Relaxed point defects in Ta2O5 (I4/mmm)

Each is one defect in a periodic cell, named by the atoms that it adds and removes. Nearby atoms may have rearranged, and its site needn't be the most stable one. Unless it was free, the lattice is the bulk crystal's, which may come from another functional.

O in place of one Ta atom (O121Ta47, charge +3, atomic moments summing to 1.7 μB), loosely relaxed in r2SCAN:
168
Lattice="0 0 -11.4233 10.2043 -10.2043 -5.7116 -10.2043 -10.2043 -5.7116" pbc="T T T"
O 0.075 -17.538 -20.938
O -1.395 -16.158 -19.095
Ta -0.03 -17.702 -19.012
O 1.396 -16.146 -19.025
Ta -2.758 -14.973 -19.029
Ta 2.754 -14.981 -19.032
O 0.051 -17.523 -17.106
O -2.938 -14.59 -17.124
O 3.048 -14.518 -17.124
Ta 4.727 -12.955 -17.125
Ta -4.773 -12.919 -17.126
O -5.959 -11.669 -17.133
O -3.121 -11.603 -17.13
O -0.005 -11.562 -17.128
O 3.113 -11.619 -17.126
O 5.925 -11.63 -17.122
Ta -2.008 -10.208 -17.129
Ta 2.022 -10.2 -17.129
Ta 7.5 -10.205 -17.132
O -8.105 -8.979 -15.975
O -7.789 -10.226 -15.519
O -4.226 -7.116 -15.251
O -1.387 -19.019 -15.196
Ta 0.019 -17.746 -15.196
O 1.397 -16.15 -15.201
Ta -2.735 -14.999 -15.218
Ta 2.751 -14.979 -15.214
O -4.265 -13.28 -15.225
O -1.402 -13.349 -15.203
O 1.417 -13.336 -15.229
O 4.288 -13.267 -15.222
Ta 0.002 -12.247 -15.22
O -1.347 -10.209 -15.217
O 1.354 -10.208 -15.225
O 7.268 -10.247 -15.231
Ta 0.005 -8.168 -15.221
O 1.421 -7.082 -15.228
O 4.279 -7.14 -15.228
O -1.381 -7.043 -15.198
O -1.386 -16.198 -15.112
O -5.972 -11.579 -13.568
O -5.962 -8.834 -13.647
Ta -4.789 -12.943 -13.38
Ta -7.521 -10.193 -13.447
Ta -4.779 -7.473 -13.426
O 0.163 -17.622 -13.274
O -3.087 -14.465 -13.318
O 3.05 -14.513 -13.319
Ta 4.76 -12.97 -13.314
O -3.142 -11.612 -13.311
O 0.004 -11.565 -13.319
O 3.12 -11.626 -13.32
O 5.93 -11.613 -13.307
Ta -2.037 -10.212 -13.317
Ta 2.033 -10.209 -13.32
Ta 7.495 -10.198 -13.323
O 0.004 -8.852 -13.322
O -8.767 -8.814 -13.325
O -3.14 -8.806 -13.312
O 3.127 -8.797 -13.326
O 5.943 -8.802 -13.302
O 8.777 -8.782 -13.32
Ta 4.76 -7.447 -13.321
O -6.009 -6.042 -13.322
O -3.084 -5.964 -13.329
O 6.001 -6.002 -13.338
O 3.047 -5.922 -13.328
O -8.727 -11.639 -13.227
O -7.076 -10.088 -11.546
O -1.457 -4.356 -11.453
O 1.379 -4.235 -11.498
O -1.439 -1.495 -11.465
Ta -0.166 -17.556 -11.4
O 1.428 -16.208 -11.396
O -1.455 -16.099 -11.433
Ta 2.789 -15.019 -11.41
Ta -2.854 -14.894 -11.422
O 1.395 -13.371 -11.417
O -1.433 -13.318 -11.415
O 4.296 -13.27 -11.413
O -4.347 -13.211 -11.421
Ta 0.007 -12.256 -11.417
O 7.339 -10.284 -11.41
O -1.355 -10.204 -11.419
O 1.356 -10.211 -11.417
Ta -0.003 -8.169 -11.418
O -4.335 -7.195 -11.427
O -1.428 -7.091 -11.418
O 1.395 -7.063 -11.419
O 4.278 -7.147 -11.42
Ta -2.924 -5.571 -11.426
Ta 2.774 -5.419 -11.426
O -4.222 -4.234 -11.418
O 4.207 -4.235 -11.428
Ta -0.235 -2.946 -11.377
O -8.688 -11.637 -9.781
Ta -7.424 -10.183 -9.771
O 0.257 -2.666 -9.632
O -3.097 -14.457 -9.522
O 3.055 -14.512 -9.507
O -6.034 -14.369 -9.514
Ta 4.767 -12.971 -9.513
Ta -4.775 -12.946 -9.477
O -3.142 -11.607 -9.525
O 0.006 -11.564 -9.516
O 3.127 -11.624 -9.512
O 5.939 -11.617 -9.522
Ta -2.031 -10.209 -9.518
Ta 2.037 -10.209 -9.515
Ta 7.523 -10.221 -9.499
O 0.004 -8.854 -9.516
O -8.709 -8.846 -9.511
O -3.129 -8.802 -9.525
O 3.134 -8.798 -9.514
O 5.965 -8.796 -9.548
Ta -4.77 -7.467 -9.455
Ta 4.771 -7.455 -9.521
O -6.014 -6.051 -9.514
O -3.088 -5.962 -9.527
O 6.003 -6.002 -9.503
O 3.031 -5.901 -9.52
O -5.966 -11.566 -9.339
O -5.943 -8.861 -9.286
O -1.36 -4.213 -7.879
O 1.372 -4.271 -7.658
Ta 0.006 -2.677 -7.664
O -1.377 -1.421 -7.677
O -4.269 -13.272 -7.615
O -1.409 -13.335 -7.634
O 1.416 -13.336 -7.605
O 4.291 -13.264 -7.607
Ta 0.003 -12.244 -7.615
O -1.344 -10.207 -7.617
O 1.357 -10.21 -7.61
O 7.229 -10.224 -7.605
Ta 0.004 -8.17 -7.617
O -4.212 -7.105 -7.615
O 1.427 -7.093 -7.61
O 4.287 -7.15 -7.613
O -1.384 -7.049 -7.641
Ta -2.715 -5.401 -7.627
Ta 2.746 -5.436 -7.624
O -4.174 -4.197 -7.628
O 4.174 -4.174 -7.606
O -8.001 -10.796 -7.378
O -8.158 -11.945 -7.001
O -5.853 -8.801 -5.84
O 0.012 -8.848 -5.706
O 3.119 -8.79 -5.706
O 5.935 -8.79 -5.693
O 8.755 -8.768 -5.71
O -3.032 -8.746 -5.708
Ta -4.739 -7.496 -5.734
Ta 4.744 -7.45 -5.709
O -5.965 -5.992 -5.708
O 5.971 -5.973 -5.705
O 3.018 -5.883 -5.704
O -2.813 -5.71 -5.702
O -0.096 -2.972 -5.733
O -8.932 -9.058 -5.59
Ta 0.057 -2.673 -3.916
Ta -2.685 -5.379 -3.777
Ta 2.752 -5.437 -3.793
O -4.154 -4.188 -3.782
O 1.38 -4.252 -3.7
O -1.353 -1.442 -3.703
O -1.324 -4.19 -3.481
O 0.504 -2.333 -1.733

O in place of one Ta atom (O121Ta47, charge -3), loosely relaxed in r2SCAN:
168
Lattice="0 0 -11.4233 10.2043 -10.2043 -5.7116 -10.2043 -10.2043 -5.7116" pbc="T T T"
O -0.022 -17.425 -20.941
O -1.42 -18.976 -19.038
O 1.407 -18.976 -19.046
Ta -0.006 -17.694 -19.04
O -4.179 -16.181 -19.025
O 4.175 -16.182 -19.019
O -1.401 -16.087 -19.029
O 1.393 -16.107 -19.04
Ta -2.75 -14.908 -19.03
Ta 2.72 -14.904 -19.039
O -6.031 -11.634 -17.171
O -0.013 -17.43 -17.137
O -5.971 -14.387 -17.108
O -3.039 -14.426 -17.132
O 3.019 -14.448 -17.131
Ta 4.78 -12.969 -17.13
Ta -4.716 -12.84 -17.129
O 0.277 -11.59 -17.129
O 3.208 -11.606 -17.128
O 5.973 -11.635 -17.131
O -3.308 -11.387 -17.062
Ta 2.078 -10.204 -17.129
Ta 7.532 -10.204 -17.133
O -1.441 -13.258 -15.264
Ta -0.049 -12.123 -15.263
Ta -0.049 -8.289 -15.264
O -1.44 -7.151 -15.266
O -1.419 -18.979 -15.232
O 1.408 -18.972 -15.249
Ta -0.007 -17.695 -15.233
O -4.182 -16.18 -15.235
O 4.168 -16.185 -15.249
O -1.403 -16.092 -15.242
O 1.387 -16.103 -15.226
Ta -2.751 -14.911 -15.236
Ta 2.716 -14.903 -15.223
O 1.373 -13.274 -15.167
O 4.314 -13.25 -15.222
O -4.31 -13.245 -15.224
O -7.269 -10.199 -15.24
O 1.474 -10.207 -15.208
O 7.258 -10.209 -15.228
O -4.31 -7.165 -15.222
O 4.314 -7.16 -15.223
O 1.374 -7.139 -15.166
O -1.162 -10.206 -15.064
O -0.02 -17.431 -13.331
O -3.044 -14.474 -13.327
O 3.074 -14.499 -13.321
Ta -4.791 -12.977 -13.327
Ta 4.788 -12.985 -13.32
O -5.96 -11.619 -13.332
O -3.138 -11.628 -13.323
O 0.1 -11.578 -13.288
O 3.178 -11.615 -13.289
O 5.959 -11.628 -13.322
Ta -7.531 -10.205 -13.341
Ta -2.034 -10.206 -13.337
Ta 2.069 -10.206 -13.314
Ta 7.523 -10.205 -13.326
O -5.956 -8.793 -13.328
O -3.136 -8.782 -13.323
O 0.097 -8.834 -13.288
O 3.176 -8.795 -13.289
O 5.957 -8.786 -13.326
Ta -4.789 -7.434 -13.325
Ta 4.788 -7.427 -13.321
O -3.042 -5.936 -13.327
O 3.074 -5.915 -13.321
O -1.43 -18.969 -11.421
O 1.368 -18.998 -11.42
Ta -0.007 -17.69 -11.423
O -4.2 -16.179 -11.418
O 1.434 -16.161 -11.423
O -1.409 -16.106 -11.424
Ta 2.819 -15.013 -11.418
Ta -2.757 -14.928 -11.421
O 1.439 -13.367 -11.421
O -4.312 -13.256 -11.421
O -1.401 -13.314 -11.416
O 4.326 -13.275 -11.419
Ta 0.048 -12.248 -11.418
O -7.274 -10.206 -11.436
O -1.338 -10.204 -11.413
O 1.401 -10.208 -11.418
O 7.256 -10.202 -11.422
Ta 0.047 -8.164 -11.417
O -4.305 -7.156 -11.42
O -1.394 -7.086 -11.415
O 1.446 -7.055 -11.42
O 4.33 -7.137 -11.419
Ta -2.759 -5.482 -11.42
Ta 2.818 -5.4 -11.418
O -1.418 -4.294 -11.428
O 1.426 -4.261 -11.424
O -4.208 -4.239 -11.417
Ta -0.006 -2.722 -11.424
O -1.415 -1.427 -11.423
O 1.382 -1.426 -11.416
O -3.048 -14.473 -9.514
O 3.067 -14.487 -9.515
Ta -4.797 -12.977 -9.514
Ta 4.786 -12.982 -9.518
O -5.962 -11.616 -9.521
O -3.14 -11.63 -9.514
O 0.107 -11.581 -9.547
O 3.178 -11.614 -9.549
O 5.957 -11.626 -9.52
Ta -7.534 -10.205 -9.531
Ta -2.039 -10.207 -9.494
Ta 2.069 -10.205 -9.522
Ta 7.523 -10.206 -9.518
O -5.958 -8.797 -9.525
O -3.137 -8.782 -9.513
O 0.107 -8.832 -9.547
O 3.176 -8.795 -9.548
O 5.958 -8.785 -9.516
Ta -4.794 -7.435 -9.514
Ta 4.787 -7.428 -9.518
O -3.046 -5.937 -9.512
O 3.067 -5.926 -9.516
O -0.029 -2.989 -9.518
O -1.15 -10.205 -7.772
O 1.374 -13.277 -7.665
O 1.376 -7.136 -7.665
O -1.441 -13.256 -7.579
O -4.325 -13.248 -7.618
O 4.316 -13.248 -7.614
Ta -0.046 -12.124 -7.573
O -7.31 -10.201 -7.629
O 1.479 -10.207 -7.626
O 7.258 -10.209 -7.615
Ta -0.045 -8.288 -7.573
O -4.324 -7.169 -7.617
O -1.439 -7.153 -7.579
O 4.315 -7.161 -7.614
Ta -2.749 -5.503 -7.605
Ta 2.718 -5.508 -7.617
O -1.401 -4.321 -7.599
O 1.391 -4.306 -7.622
O -4.18 -4.232 -7.603
O 4.174 -4.23 -7.602
Ta -0.005 -2.715 -7.619
O -1.418 -1.433 -7.61
O 1.409 -1.435 -7.631
O -3.697 -10.2 -6.401
Ta -7.554 -10.206 -5.723
O -6.034 -8.772 -5.747
O 0.275 -8.822 -5.706
O 3.199 -8.797 -5.705
O 5.964 -8.785 -5.709
Ta -4.716 -7.569 -5.705
Ta 4.78 -7.443 -5.707
O -5.964 -6.02 -5.684
O -3.04 -5.985 -5.708
O 3.02 -5.959 -5.708
O -0.003 -2.979 -5.715
O -3.308 -9.025 -5.626
Ta -2.751 -5.498 -3.813
Ta 2.715 -5.509 -3.8
O -1.401 -4.319 -3.822
O 1.386 -4.31 -3.802
O -4.182 -4.23 -3.812
O 4.168 -4.228 -3.822
Ta -0.006 -2.716 -3.811
O -1.421 -1.435 -3.814
O 1.407 -1.436 -3.821
O -0.019 -2.977 -1.908

O in place of one Ta atom (O121Ta47, charge -5), loosely relaxed in r2SCAN:
168
Lattice="0 0 -11.4233 10.2043 -10.2043 -5.7116 -10.2043 -10.2043 -5.7116" pbc="T T T"
O 0.022 -17.479 -20.941
O -1.406 -16.135 -19.061
Ta -0.001 -17.718 -19.038
O 4.146 -16.177 -19.009
O 1.374 -16.117 -19.047
Ta -2.763 -14.956 -19.04
Ta 2.698 -14.908 -19.04
O -0.01 -17.436 -17.135
O -3.047 -14.574 -17.135
O 2.991 -14.474 -17.136
O 5.994 -14.388 -17.136
Ta 4.753 -12.94 -17.136
Ta -4.539 -12.787 -17.134
O -3.147 -11.718 -17.132
O 3.135 -11.711 -17.135
O -8.801 -11.566 -17.137
O -5.98 -11.623 -17.136
O 0.223 -11.625 -17.135
O 5.926 -11.585 -17.136
Ta -7.401 -10.247 -17.137
Ta 2.087 -10.222 -17.135
Ta 7.564 -10.221 -17.136
Ta -0.244 -8.289 -15.369
O 4.145 -16.178 -15.264
Ta -0.089 -12.152 -15.275
Ta -0.001 -17.718 -15.232
O -1.408 -16.138 -15.21
O 1.373 -16.116 -15.224
Ta -2.764 -14.957 -15.229
Ta 2.698 -14.908 -15.231
O -4.342 -13.367 -15.196
O -1.453 -13.325 -15.247
O 1.338 -13.297 -15.167
O 4.271 -13.234 -15.229
O 1.459 -10.302 -15.22
O -7.254 -10.162 -15.218
O 7.267 -10.216 -15.234
O 1.249 -7.163 -15.187
O 4.275 -7.209 -15.238
O -4.327 -7.076 -15.21
O -1.203 -10.227 -15.072
O -1.482 -7.006 -15.041
O -5.972 -11.672 -13.35
O 6.014 -6.04 -13.363
O 0.022 -17.479 -13.33
O -3.055 -14.526 -13.315
O 3.056 -14.498 -13.325
O 5.972 -14.381 -13.349
Ta -4.847 -13.081 -13.33
Ta 4.731 -12.942 -13.331
O -3.172 -11.66 -13.335
O -8.77 -11.634 -13.306
O 0.029 -11.606 -13.292
O 3.109 -11.602 -13.262
O 5.921 -11.599 -13.336
Ta -7.491 -10.212 -13.323
Ta -2.076 -10.238 -13.339
Ta 1.989 -10.186 -13.334
Ta 7.508 -10.204 -13.33
O -8.799 -8.804 -13.288
O -5.951 -8.773 -13.336
O -3.168 -8.793 -13.34
O 0.032 -8.848 -13.323
O 3.124 -8.801 -13.306
O 5.919 -8.82 -13.328
O 8.76 -8.764 -13.321
Ta 4.753 -7.452 -13.332
Ta -4.784 -7.408 -13.328
O 3.036 -5.966 -13.339
O -3.116 -5.857 -13.306
O -1.314 -19.066 -11.424
Ta 0.087 -17.754 -11.424
O -1.419 -16.193 -11.423
O 1.439 -16.147 -11.424
Ta -2.743 -14.985 -11.423
Ta 2.837 -15.018 -11.424
O -1.395 -13.376 -11.423
O 1.435 -13.374 -11.425
O -4.327 -13.311 -11.423
O 4.304 -13.269 -11.424
Ta 0.027 -12.274 -11.424
O -7.19 -10.199 -11.425
O -1.396 -10.23 -11.424
O 1.322 -10.206 -11.424
O 7.254 -10.225 -11.424
Ta -0.009 -8.177 -11.424
O 4.31 -7.172 -11.423
O -4.314 -7.139 -11.425
O -1.441 -7.074 -11.424
O 1.395 -7.084 -11.423
Ta -2.752 -5.432 -11.425
Ta 2.839 -5.4 -11.424
O -1.393 -4.266 -11.425
O 4.243 -4.264 -11.424
O 1.434 -4.244 -11.424
Ta 0.062 -2.702 -11.425
O -1.427 -1.474 -11.425
O 0.031 -11.606 -9.556
O 3.11 -11.601 -9.586
O -8.799 -8.804 -9.561
O -3.055 -14.526 -9.531
O 3.055 -14.497 -9.523
O 5.971 -14.383 -9.499
Ta -4.848 -13.082 -9.516
Ta 4.732 -12.943 -9.517
O -5.972 -11.672 -9.498
O -3.172 -11.659 -9.513
O -8.77 -11.635 -9.544
O 5.923 -11.601 -9.512
Ta -7.491 -10.212 -9.528
Ta -2.076 -10.237 -9.509
Ta 1.989 -10.187 -9.514
Ta 7.509 -10.205 -9.517
O -5.951 -8.773 -9.515
O -3.168 -8.793 -9.507
O 0.03 -8.847 -9.524
O 3.123 -8.801 -9.54
O 5.918 -8.822 -9.521
O 8.761 -8.766 -9.526
Ta 4.753 -7.453 -9.515
Ta -4.784 -7.409 -9.522
O 3.036 -5.966 -9.508
O 6.013 -6.041 -9.483
O -3.116 -5.857 -9.543
O 0.034 -2.938 -9.517
O -1.203 -10.226 -7.776
O -1.483 -7.006 -7.808
O -4.34 -13.365 -7.65
O 1.337 -13.297 -7.681
O 1.249 -7.162 -7.661
O -1.455 -13.322 -7.599
O 4.27 -13.234 -7.62
Ta -0.088 -12.151 -7.572
O 1.46 -10.304 -7.627
O -7.253 -10.162 -7.632
O 7.265 -10.216 -7.614
O 4.275 -7.21 -7.609
O -4.328 -7.074 -7.64
Ta 2.611 -5.606 -7.617
Ta -2.767 -5.418 -7.635
O 1.335 -4.342 -7.609
O 4.094 -4.295 -7.564
O -1.442 -4.213 -7.648
Ta 0.009 -2.694 -7.617
O -1.407 -1.407 -7.617
Ta -0.244 -8.287 -7.478
O -5.799 -8.856 -5.714
O 3.349 -8.94 -5.711
O 0.595 -8.791 -5.712
O -8.674 -8.744 -5.714
O 6.067 -8.728 -5.712
O -2.957 -8.52 -5.715
O -1.54 -8.517 -5.713
Ta -4.612 -7.507 -5.713
Ta 4.788 -7.469 -5.712
O -5.943 -6.036 -5.712
O 2.961 -6.047 -5.712
O 5.97 -5.975 -5.711
O -3.01 -5.813 -5.713
O -0.007 -2.965 -5.713
O 4.094 -4.295 -3.858
Ta 2.611 -5.607 -3.808
Ta -2.767 -5.419 -3.791
O 1.335 -4.343 -3.817
O -1.443 -4.212 -3.779
Ta 0.009 -2.694 -3.81
O -1.406 -1.406 -3.808
O 0.035 -2.94 -1.91

O in place of one Ta atom (O121Ta47, charge +2, atomic moments summing to 2.6 μB), loosely relaxed in r2SCAN:
168
Lattice="0 0 -11.4233 10.2043 -10.2043 -5.7116 -10.2043 -10.2043 -5.7116" pbc="T T T"
O 0.059 -17.511 -20.925
O -1.405 -16.165 -19.08
Ta -0.026 -17.718 -19.004
O 1.391 -16.144 -19.02
Ta -2.757 -14.978 -19.02
Ta 2.752 -14.985 -19.035
O 0.024 -17.495 -17.102
O -2.938 -14.591 -17.111
O 3.039 -14.516 -17.13
O -6.019 -14.384 -17.132
Ta 4.732 -12.964 -17.132
Ta -4.726 -12.927 -17.084
O -3.024 -11.662 -17.13
O 5.948 -11.655 -17.131
O 0.013 -11.565 -17.132
O 3.126 -11.618 -17.133
Ta -1.995 -10.209 -17.134
Ta 2.024 -10.209 -17.134
Ta 7.51 -10.213 -17.133
O -5.779 -11.574 -16.928
O -8.141 -8.93 -15.91
O -7.794 -10.182 -15.506
O -4.256 -7.149 -15.262
Ta 0.009 -17.747 -15.196
O 1.388 -16.141 -15.198
Ta -2.734 -15.005 -15.199
Ta 2.749 -14.983 -15.22
O -1.387 -13.362 -15.196
O -4.225 -13.307 -15.199
O 1.427 -13.327 -15.233
O 4.289 -13.268 -15.23
Ta 0.005 -12.249 -15.224
O -1.339 -10.207 -15.221
O 1.357 -10.208 -15.23
O 7.235 -10.219 -15.234
Ta 0.005 -8.178 -15.225
O 4.282 -7.156 -15.229
O -1.398 -7.075 -15.216
O 1.42 -7.092 -15.231
O -1.381 -16.195 -15.092
O -5.954 -11.578 -13.558
O -5.962 -8.844 -13.609
Ta -4.782 -12.949 -13.359
Ta -7.525 -10.212 -13.409
Ta -4.786 -7.482 -13.425
O 0.155 -17.625 -13.271
O -3.078 -14.474 -13.301
O 3.046 -14.513 -13.327
O -6.026 -14.378 -13.315
Ta 4.758 -12.976 -13.321
O -8.718 -11.644 -13.279
O -3.129 -11.618 -13.312
O 0.006 -11.565 -13.324
O 3.121 -11.627 -13.328
O 5.927 -11.622 -13.315
Ta -2.032 -10.213 -13.323
Ta 2.033 -10.211 -13.324
Ta 7.503 -10.218 -13.33
O 0.006 -8.856 -13.325
O -8.766 -8.812 -13.295
O -3.14 -8.812 -13.32
O 3.123 -8.797 -13.322
O 5.938 -8.797 -13.311
O 8.787 -8.797 -13.322
Ta 4.761 -7.447 -13.323
O -6.015 -6.045 -13.329
O -3.089 -5.973 -13.346
O 5.994 -5.993 -13.334
O 3.042 -5.91 -13.329
O -7.116 -10.147 -11.52
Ta -0.165 -17.562 -11.392
O 1.421 -16.194 -11.399
O -1.44 -16.081 -11.425
Ta 2.783 -15.013 -11.416
Ta -2.849 -14.902 -11.406
O 1.395 -13.364 -11.426
O -1.434 -13.312 -11.41
O 4.288 -13.268 -11.421
O -4.34 -13.211 -11.414
Ta 0.005 -12.252 -11.421
O -1.353 -10.208 -11.424
O 1.354 -10.213 -11.423
O 7.289 -10.241 -11.421
Ta 0.004 -8.169 -11.424
O -4.339 -7.211 -11.439
O -1.425 -7.092 -11.432
O 1.403 -7.069 -11.419
O 4.284 -7.144 -11.422
Ta -2.922 -5.575 -11.446
Ta 2.779 -5.406 -11.426
O -4.248 -4.26 -11.433
O -1.499 -4.345 -11.439
O 1.373 -4.262 -11.445
Ta -0.245 -2.949 -11.444
O -1.401 -1.436 -11.432
O -8.717 -11.613 -9.65
Ta -7.462 -10.204 -9.726
O 0.234 -2.701 -9.626
O -3.092 -14.457 -9.51
O 3.044 -14.512 -9.512
O -6.026 -14.375 -9.516
Ta -4.776 -12.951 -9.461
Ta 4.76 -12.979 -9.519
O -3.132 -11.612 -9.523
O 0.008 -11.563 -9.519
O 3.122 -11.627 -9.52
O 5.931 -11.625 -9.521
Ta -2.029 -10.211 -9.523
Ta 2.034 -10.212 -9.521
Ta 7.508 -10.221 -9.512
O 0.006 -8.857 -9.523
O -8.713 -8.816 -9.538
O -3.131 -8.806 -9.537
O 3.124 -8.799 -9.519
O 5.941 -8.802 -9.537
O 8.809 -8.813 -9.49
Ta -4.782 -7.478 -9.478
Ta 4.764 -7.452 -9.523
O -6.021 -6.053 -9.53
O -3.091 -5.971 -9.541
O 6.01 -6.01 -9.498
O 3.046 -5.909 -9.519
O -5.956 -11.567 -9.353
O -5.948 -8.862 -9.315
O -1.372 -4.241 -7.826
O 1.374 -4.295 -7.658
Ta 0.003 -2.7 -7.659
O -1.4 -1.432 -7.675
O -4.274 -13.254 -7.6
O -1.402 -13.343 -7.635
O 1.419 -13.332 -7.612
O 4.286 -13.266 -7.612
Ta 0.004 -12.246 -7.618
O -1.337 -10.205 -7.624
O 1.358 -10.211 -7.615
O 7.236 -10.22 -7.609
Ta 0.006 -8.179 -7.623
O 4.287 -7.157 -7.615
O -4.234 -7.128 -7.636
O -1.392 -7.069 -7.649
O 1.426 -7.1 -7.615
Ta -2.734 -5.424 -7.645
Ta 2.752 -5.444 -7.624
O -4.185 -4.208 -7.638
O -7.637 -10.391 -7.361
O -7.819 -11.479 -6.833
O -5.911 -8.779 -5.858
Ta -4.763 -7.504 -5.753
O 0.005 -8.857 -5.712
O -3.086 -8.797 -5.72
O 3.109 -8.791 -5.71
O 5.917 -8.806 -5.711
O 8.735 -8.743 -5.701
Ta 4.745 -7.457 -5.711
O -5.971 -5.985 -5.716
O 5.983 -5.987 -5.697
O 3.035 -5.904 -5.712
O -2.889 -5.792 -5.732
O -0.012 -2.907 -5.739
O -8.931 -8.989 -5.565
Ta -2.729 -5.422 -3.822
Ta 2.753 -5.441 -3.804
O 1.38 -4.283 -3.792
O -4.188 -4.213 -3.799
Ta 0.021 -2.682 -3.823
O -1.401 -1.437 -3.776
O -1.371 -4.238 -3.666
O 0.21 -2.708 -1.849

O in place of one Ta atom (O121Ta47, charge -2, atomic moments summing to 0.9 μB), loosely relaxed in r2SCAN:
168
Lattice="0 0 -11.4233 10.2043 -10.2043 -5.7116 -10.2043 -10.2043 -5.7116" pbc="T T T"
O -0.017 -17.421 -20.943
O 1.413 -18.974 -19.054
O -1.412 -18.975 -19.039
Ta 0 -17.696 -19.041
O -4.184 -16.166 -19.021
O 4.178 -16.184 -19.039
O -1.397 -16.083 -19.025
O 1.397 -16.102 -19.039
Ta -2.742 -14.907 -19.034
Ta 2.723 -14.904 -19.042
O -0.002 -17.435 -17.137
O 3.025 -14.451 -17.135
O -3.056 -14.414 -17.135
Ta -4.804 -12.969 -17.135
Ta 4.779 -12.964 -17.135
O -5.989 -11.631 -17.15
O 0.272 -11.583 -17.134
O 3.201 -11.608 -17.137
O 5.972 -11.632 -17.135
O -3.239 -11.336 -16.987
O -1.445 -13.248 -15.283
Ta -0.045 -12.125 -15.269
Ta -0.045 -8.287 -15.267
O -1.445 -7.162 -15.282
O -1.413 -18.975 -15.231
O 1.411 -18.973 -15.23
Ta -0.001 -17.696 -15.232
O -4.183 -16.17 -15.246
O 4.177 -16.185 -15.225
O -1.398 -16.085 -15.245
O 1.396 -16.102 -15.231
Ta -2.744 -14.909 -15.235
Ta 2.721 -14.902 -15.228
O 1.373 -13.276 -15.172
O 4.317 -13.251 -15.227
O -4.31 -13.223 -15.239
O -7.259 -10.203 -15.239
O 1.469 -10.206 -15.212
O 7.262 -10.206 -15.23
O -4.311 -7.188 -15.239
O 4.318 -7.162 -15.225
O 1.373 -7.136 -15.169
O -1.164 -10.205 -15.071
O -0.013 -17.424 -13.328
O -3.044 -14.469 -13.332
O 3.061 -14.481 -13.322
Ta -4.791 -12.972 -13.327
Ta 4.797 -12.984 -13.324
O -5.957 -11.617 -13.323
O -3.136 -11.63 -13.331
O 0.088 -11.574 -13.295
O 3.184 -11.611 -13.296
O 5.971 -11.633 -13.327
Ta -7.533 -10.205 -13.336
Ta -2.036 -10.206 -13.347
Ta 2.076 -10.205 -13.317
Ta 7.535 -10.205 -13.327
O -5.955 -8.796 -13.321
O -3.137 -8.783 -13.331
O 0.089 -8.837 -13.293
O 3.182 -8.797 -13.293
O 5.97 -8.779 -13.327
Ta -4.791 -7.439 -13.326
Ta 4.798 -7.428 -13.322
O -3.045 -5.942 -13.332
O 3.062 -5.93 -13.32
O -1.418 -18.979 -11.423
O 1.394 -18.981 -11.422
Ta -0.013 -17.697 -11.424
O -4.207 -16.174 -11.42
O 4.201 -16.194 -11.423
O -1.417 -16.109 -11.424
O 1.413 -16.127 -11.424
Ta -2.765 -14.933 -11.422
Ta 2.75 -14.94 -11.423
O -4.314 -13.254 -11.423
O -1.407 -13.31 -11.421
O 1.431 -13.331 -11.42
O 4.325 -13.265 -11.423
Ta 0.019 -12.223 -11.423
O -7.285 -10.205 -11.429
O -1.325 -10.205 -11.427
O 1.401 -10.206 -11.421
O 7.264 -10.206 -11.423
Ta 0.02 -8.187 -11.422
O -4.314 -7.158 -11.423
O -1.405 -7.099 -11.423
O 1.433 -7.08 -11.418
O 4.326 -7.146 -11.422
Ta -2.765 -5.478 -11.422
Ta 2.75 -5.471 -11.422
O -1.418 -4.3 -11.424
O 1.413 -4.285 -11.424
O -4.208 -4.237 -11.422
O 4.202 -4.217 -11.421
Ta -0.012 -2.714 -11.425
O -1.416 -1.431 -11.424
O 1.396 -1.432 -11.421
O -3.046 -14.466 -9.512
O 3.062 -14.482 -9.524
Ta -4.794 -12.973 -9.521
Ta 4.795 -12.981 -9.522
O -5.958 -11.616 -9.531
O -3.137 -11.627 -9.516
O 0.079 -11.568 -9.549
O 3.179 -11.612 -9.547
O 5.966 -11.629 -9.519
Ta -7.536 -10.206 -9.524
Ta -2.032 -10.206 -9.505
Ta 2.073 -10.204 -9.527
Ta 7.534 -10.205 -9.519
O -5.957 -8.797 -9.53
O -3.137 -8.785 -9.517
O 0.081 -8.842 -9.549
O 3.179 -8.796 -9.546
O 5.968 -8.781 -9.519
Ta -4.793 -7.439 -9.52
Ta 4.797 -7.429 -9.521
O -3.047 -5.945 -9.512
O 3.063 -5.929 -9.522
O -0.017 -2.99 -9.521
O -1.189 -10.204 -7.763
O 1.371 -13.277 -7.677
O 1.374 -7.135 -7.675
O 4.317 -13.251 -7.619
O -4.308 -13.206 -7.606
O -1.446 -13.246 -7.562
Ta -0.044 -12.125 -7.577
O -7.276 -10.204 -7.619
O 1.459 -10.205 -7.633
O 7.262 -10.206 -7.616
Ta -0.042 -8.285 -7.576
O -4.306 -7.207 -7.606
O -1.443 -7.163 -7.564
O 4.319 -7.16 -7.618
Ta -2.742 -5.504 -7.611
Ta 2.724 -5.507 -7.617
O -1.398 -4.326 -7.603
O 1.398 -4.308 -7.617
O -4.185 -4.246 -7.599
O 4.18 -4.229 -7.617
Ta 0.001 -2.715 -7.619
O -1.411 -1.435 -7.616
O 1.413 -1.437 -7.631
O -3.661 -10.206 -6.201
Ta -7.551 -10.205 -5.717
Ta 2.077 -10.205 -5.711
Ta 7.528 -10.206 -5.711
O -5.988 -8.78 -5.729
O 0.271 -8.827 -5.71
O 3.199 -8.799 -5.713
O 5.972 -8.78 -5.711
Ta -4.804 -7.442 -5.712
Ta 4.779 -7.447 -5.71
O -3.056 -5.997 -5.711
O 3.025 -5.959 -5.71
O -0.002 -2.976 -5.714
O -3.241 -9.079 -5.56
Ta -2.744 -5.502 -3.811
Ta 2.72 -5.51 -3.803
O -1.398 -4.326 -3.823
O 1.396 -4.31 -3.807
O -4.183 -4.24 -3.823
O 4.178 -4.228 -3.801
Ta -0.001 -2.716 -3.809
O -1.413 -1.436 -3.808
O 1.412 -1.438 -3.805
O -0.014 -2.988 -1.905
